Relaxed structures from a DFT study of the aqueous cleavage of the Ga-P bond of Ga(OH)2(H2O)-PH2 (a cluster model of GaP) by water; 3 further explicit waters, hydrolysis

They can include metastable forms and fragments. Learned potentials proposed many of the starting structures.

The reactants' complex (1 Ga, 14 H, 7 O and 1 P atoms, singlet), relaxed in B3LYP-D4 in a continuum of water:
23
pbc="F F F"
O 0.346 -0.615 1.493
Ga 1.485 -0.435 0.014
O 2.218 1.263 0.263
O 0.192 -0.092 -1.462
P 2.853 -2.197 -0.681
O -1.711 -1.952 -1.347
O -2.216 -0.354 0.826
O -1.438 1.833 -0.719
O 0.441 3.211 0.709
H 0.495 -1.459 1.943
H 2.87 1.489 -0.416
H -0.464 -0.845 -1.548
H -0.39 0.711 -1.256
H 3.365 -2.444 0.623
H 1.816 -3.165 -0.573
H -2.382 -1.895 -2.044
H -2.097 -1.48 -0.57
H -1.279 -0.469 1.164
H -2.8 -0.475 1.588
H -0.849 2.392 -0.152
H -1.889 1.222 -0.096
H 0.295 3.247 1.666
H 1.141 2.509 0.577

The products' complex (1 Ga, 14 H, 7 O and 1 P atoms, singlet), relaxed in B3LYP-D4 in a continuum of water:
23
pbc="F F F"
O -2.214 0.125 -2.317
Ga -1.197 -0.558 -0.951
O -1.088 -2.394 -0.778
O 0.645 0.034 -1.286
P 0.348 3.265 -0.583
O -1.56 0.263 0.663
O 0.993 -3.276 0.681
O 0.499 0.658 2.345
O 2.104 -0.782 0.65
H -2.159 -0.42 -3.117
H -1.169 -2.853 -1.627
H 0.195 -3.001 0.153
H 0.704 1.019 -1.268
H -0.999 3.705 -0.547
H 0.894 4.491 -1.04
H 0.708 1.603 2.299
H -2.37 -0.067 1.079
H 0.644 -3.561 1.539
H 0.611 3.488 0.792
H 1.636 -0.271 1.357
H -0.293 0.542 1.751
H 1.291 -0.296 -0.547
H 1.778 -1.713 0.752

An intermediate (1 Ga, 14 H, 7 O and 1 P atoms, singlet), relaxed in B3LYP-D4 in a continuum of water:
23
pbc="F F F"
O -1.803 2.146 -1.354
Ga -0.681 0.925 -0.536
O -1.267 -0.799 -0.12
O 1.125 1.329 -0.296
P -0.089 -0.328 -2.974
O -1.198 1.641 1.319
O 0.73 -2.568 0.219
O 0.171 0.409 3.18
O 2.078 -0.478 1.487
H -1.709 2.147 -2.317
H -1.808 -0.797 0.684
H -0.047 -1.956 0.09
H 1.625 1.332 -1.125
H 0.702 -1.496 -2.892
H 0.586 0.3 -4.045
H -0.698 1.189 2.073
H -1.059 2.596 1.424
H 0.4 -3.284 0.782
H -1.172 -0.866 -3.705
H 0.902 0.007 2.632
H -0.319 -0.342 3.549
H 1.706 -1.31 1.114
H 1.823 0.204 0.81
